Relaxed structures: P63mc BeO(10-10) on R-3m RbSmO2(10-11)

4 cells of BeO(10-10) on 2 of RbSmO2(10-11), with [2-423] along [01-1-1]; the film is strained by +4.0% and −3.6% in the plane and −0.2% along its normal. The learned potential PET-MAD placed the film on the substrate, for up to three pairs of terminations. DFT then relaxed up to 6 Å on each side of the interface, with the rest of the substrate held and the rest of the film rigid, and the same atoms of each slab alone.

The interface (56 Be, 80 O, 12 Rb and 12 Sm atoms), relaxed in r2SCAN+rVV10:
160
Lattice="-1.786 6.5847 0 -7.1441 0 0 0 0 50.4" pbc="T T F"
Rb -5.354 4.972 7.279
O -7.076 6.222 8.948
O -3.639 6.192 8.972
Sm -7.148 0.588 9.812
Sm -3.569 0.693 9.897
O -5.383 1.998 10.599
O -1.76 1.975 10.611
Rb -7.156 4.156 10.906
Rb -3.56 4.177 10.951
O -1.781 6.442 11.855
O -5.36 6.471 11.898
Sm -5.368 1.165 12.714
Sm -1.778 1.163 12.719
O -7.145 2.386 13.543
O -3.573 2.39 13.537
Rb -5.358 4.647 14.124
Rb -1.786 4.647 14.124
O -5.358 0.271 14.818
O -1.786 0.271 14.818
Sm -7.144 1.597 15.652
Sm -3.572 1.597 15.652
O -5.358 2.923 16.486
O -1.786 2.923 16.486
Rb -7.144 5.131 17.179
Rb -3.572 5.131 17.179
O -7.144 0.755 17.873
O -3.572 0.755 17.873
Sm -5.358 2.081 18.707
Sm -1.786 2.081 18.707
O -7.144 3.407 19.541
O -3.572 3.407 19.541
Rb -5.358 5.616 20.235
Rb -1.786 5.616 20.235
O -5.36 1.237 20.921
O -1.78 1.231 20.913
Sm -7.15 2.539 21.751
Sm -3.562 2.518 21.766
O -5.348 3.845 22.608
O -1.789 3.893 22.609
Rb -7.186 6.13 23.333
Rb -3.498 6.134 23.335
O -7.197 1.725 23.937
O -3.529 1.669 23.951
Sm -5.372 3.032 24.71
Sm -1.758 3.224 24.761
O -7.053 4.34 25.474
O -3.637 4.176 25.552
Rb -5.227 6.288 26.107
O -4.185 0.842 28.53
O -6.431 2.461 28.503
O -1.54 4.099 28.524
O -3.764 5.788 28.541
Be -1.017 0.328 28.747
Be -3.256 2.005 28.744
Be -5.497 3.625 28.67
Be -7.735 5.245 28.651
Be -5.628 1.253 29.148
Be -7.856 2.898 29.133
Be -2.957 4.54 29.116
O -1.76 1.644 29.209
O -4.013 3.3 29.212
O -6.233 4.939 29.182
Be -5.179 6.196 29.201
O -8.451 6.57 29.19
Be -2.074 1.242 30.834
O -5.329 1.636 30.808
Be -4.317 2.891 30.824
O -7.558 3.281 30.804
Be -6.546 4.528 30.813
O -2.65 4.931 30.809
Be -8.768 6.166 30.82
O -4.885 6.578 30.818
O -0.642 0.813 31.543
Be -6.75 2.076 31.546
O -2.878 2.463 31.547
Be -1.838 3.724 31.542
O -5.113 4.11 31.547
O -7.34 5.753 31.545
Be -4.522 0.429 31.553
Be -4.066 5.362 31.55
Be -0.955 0.421 33.112
O -4.215 0.811 33.121
Be -3.188 2.067 33.112
O -6.448 2.458 33.121
Be -5.42 3.713 33.112
O -1.536 4.104 33.121
Be -7.653 5.359 33.112
O -3.768 5.75 33.121
Be -5.644 1.244 33.884
O -1.759 1.634 33.875
Be -7.876 2.89 33.884
O -3.991 3.281 33.875
Be -2.965 4.536 33.884
O -6.224 4.927 33.875
Be -5.197 6.182 33.884
O -8.457 6.573 33.875
Be -2.072 1.244 35.436
O -5.331 1.634 35.445
Be -4.304 2.89 35.436
O -7.564 3.281 35.445
Be -6.537 4.536 35.436
O -2.652 4.927 35.445
Be -8.769 6.182 35.436
O -4.885 6.573 35.445
Be -4.527 0.421 36.208
O -0.643 0.811 36.199
Be -6.76 2.067 36.208
O -2.875 2.458 36.199
Be -1.848 3.713 36.208
O -5.108 4.104 36.199
Be -4.081 5.359 36.208
O -7.34 5.75 36.199
Be -0.955 0.421 37.76
O -4.215 0.811 37.769
Be -3.188 2.067 37.76
O -6.448 2.458 37.769
Be -5.42 3.713 37.76
O -1.536 4.104 37.769
Be -7.653 5.359 37.76
O -3.769 5.75 37.769
Be -5.644 1.244 38.532
O -1.759 1.634 38.523
Be -7.876 2.89 38.532
O -3.991 3.281 38.523
Be -2.965 4.536 38.532
O -6.224 4.927 38.523
Be -5.197 6.182 38.532
O -8.457 6.573 38.523
Be -2.061 1.25 40.092
O -5.33 1.64 40.092
Be -4.294 2.896 40.092
O -7.563 3.286 40.092
Be -6.526 4.543 40.092
O -2.651 4.933 40.092
Be -8.759 6.189 40.092
O -4.883 6.579 40.092
Be -4.532 0.414 40.806
O -0.638 0.815 40.832
Be -6.765 2.06 40.806
O -2.87 2.461 40.832
Be -1.853 3.706 40.806
O -5.103 4.107 40.832
Be -4.086 5.353 40.806
O -7.335 5.754 40.832
O -4.218 0.823 42.426
O -6.451 2.469 42.426
O -1.539 4.115 42.426
O -3.772 5.761 42.426
Be -0.936 0.43 42.492
Be -3.168 2.076 42.492
Be -5.401 3.723 42.492
Be -7.633 5.369 42.492
Be -5.717 1.15 42.896
Be -0.805 2.797 42.896
Be -3.038 4.443 42.896
Be -5.271 6.089 42.896
O -6.654 0.005 43.12
O -1.742 1.651 43.12
O -3.975 3.297 43.12
O -6.207 4.943 43.12

The slab of R-3m RbSmO2(10-11) alone (24 O, 12 Rb and 12 Sm atoms), relaxed in r2SCAN+rVV10:
48
Lattice="-1.786 6.5847 0 -7.1441 0 0 0 0 33.6" pbc="T T F"
Rb -5.354 4.972 6.907
O -7.076 6.222 8.575
O -3.639 6.192 8.6
Sm -7.148 0.588 9.44
Sm -3.569 0.693 9.525
O -5.383 1.998 10.226
O -1.76 1.975 10.238
Rb -7.156 4.156 10.533
Rb -3.56 4.177 10.578
O -1.781 6.442 11.482
O -5.36 6.471 11.526
Sm -5.368 1.165 12.342
Sm -1.778 1.163 12.347
O -7.145 2.386 13.171
O -3.573 2.39 13.165
Rb -5.358 4.647 13.752
Rb -1.786 4.647 13.752
O -5.358 0.271 14.446
O -1.786 0.271 14.446
Sm -7.144 1.597 15.28
Sm -3.572 1.597 15.28
O -5.358 2.923 16.113
O -1.786 2.923 16.113
Rb -7.144 5.131 16.807
Rb -3.572 5.131 16.807
O -7.144 0.755 17.501
O -3.572 0.755 17.501
Sm -5.358 2.081 18.335
Sm -1.786 2.081 18.335
O -7.144 3.407 19.169
O -3.572 3.407 19.169
Rb -5.358 5.616 19.862
Rb -1.786 5.616 19.862
O -5.357 1.243 20.549
O -1.787 1.24 20.537
Sm -7.154 2.537 21.368
Sm -3.562 2.526 21.378
O -5.352 3.862 22.21
O -1.793 3.905 22.235
Rb -7.162 6.146 23.033
Rb -3.547 6.17 23.074
O -7.19 1.748 23.548
O -3.531 1.697 23.592
Sm -5.366 3.06 24.29
Sm -1.779 3.221 24.361
O -7.061 4.287 25.141
O -3.652 4.248 25.175
Rb -5.34 5.96 26.352

The strained slab of P63mc BeO(10-10) alone (56 Be and 56 O atoms), relaxed in r2SCAN+rVV10:
112
Lattice="-1.786 6.5847 0 -7.1441 0 0 0 0 28" pbc="T T F"
O -4.194 0.817 6.693
O -6.427 2.463 6.693
O -1.515 4.109 6.693
O -3.748 5.756 6.693
Be -1.025 0.315 6.909
Be -3.258 1.961 6.909
Be -5.49 3.607 6.909
Be -7.723 5.253 6.909
Be -5.62 1.241 7.313
Be -7.853 2.887 7.313
Be -2.941 4.534 7.313
Be -5.174 6.18 7.313
O -1.759 1.633 7.384
O -3.991 3.279 7.384
O -6.224 4.925 7.384
O -8.456 6.571 7.384
Be -2.071 1.228 9.007
O -5.322 1.628 8.986
Be -4.303 2.874 9.007
O -7.554 3.275 8.986
Be -6.536 4.521 9.007
O -2.642 4.921 8.986
Be -8.768 6.167 9.007
O -4.875 6.567 8.986
Be -4.51 0.419 9.724
O -0.637 0.807 9.726
Be -6.743 2.066 9.724
O -2.87 2.453 9.726
Be -1.831 3.712 9.724
O -5.103 4.099 9.726
Be -4.064 5.358 9.724
O -7.335 5.745 9.726
Be -0.949 0.412 11.29
O -4.209 0.802 11.299
Be -3.182 2.058 11.29
O -6.441 2.449 11.299
Be -5.414 3.704 11.29
O -1.53 4.095 11.299
Be -7.647 5.35 11.29
O -3.762 5.741 11.299
Be -5.637 1.235 12.062
O -1.753 1.625 12.053
Be -7.87 2.881 12.062
O -3.985 3.272 12.053
Be -2.958 4.527 12.062
O -6.218 4.918 12.053
Be -5.191 6.173 12.062
O -8.45 6.564 12.053
Be -2.065 1.235 13.614
O -5.325 1.625 13.623
Be -4.298 2.881 13.614
O -7.558 3.272 13.623
Be -6.53 4.527 13.614
O -2.646 4.918 13.623
Be -8.763 6.173 13.614
O -4.878 6.564 13.623
Be -4.521 0.412 14.386
O -0.636 0.802 14.377
Be -6.754 2.058 14.386
O -2.869 2.449 14.377
Be -1.842 3.704 14.386
O -5.101 4.095 14.377
Be -4.075 5.35 14.386
O -7.334 5.741 14.377
Be -0.949 0.412 15.938
O -4.209 0.802 15.947
Be -3.182 2.058 15.938
O -6.441 2.449 15.947
Be -5.414 3.704 15.938
O -1.53 4.095 15.947
Be -7.647 5.35 15.938
O -3.762 5.741 15.947
Be -5.637 1.235 16.71
O -1.753 1.625 16.701
Be -7.87 2.881 16.71
O -3.985 3.272 16.701
Be -2.958 4.527 16.71
O -6.218 4.918 16.701
Be -5.191 6.173 16.71
O -8.45 6.564 16.701
Be -2.055 1.241 18.27
O -5.324 1.631 18.27
Be -4.287 2.888 18.27
O -7.556 3.277 18.27
Be -6.52 4.534 18.27
O -2.645 4.924 18.27
Be -8.753 6.18 18.27
O -4.877 6.57 18.27
Be -4.526 0.405 18.985
O -0.631 0.806 19.01
Be -6.758 2.051 18.985
O -2.864 2.452 19.01
Be -1.847 3.697 18.985
O -5.096 4.099 19.01
Be -4.079 5.344 18.985
O -7.329 5.745 19.01
O -4.212 0.814 20.604
O -6.444 2.46 20.604
O -1.533 4.106 20.604
O -3.765 5.752 20.604
Be -0.929 0.421 20.67
Be -3.162 2.067 20.67
Be -5.394 3.714 20.67
Be -7.627 5.36 20.67
Be -5.711 1.141 21.074
Be -0.799 2.788 21.074
Be -3.032 4.434 21.074
Be -5.264 6.08 21.074
O -1.736 1.642 21.298
O -3.969 3.288 21.298
O -6.201 4.934 21.298
O -8.434 6.581 21.298
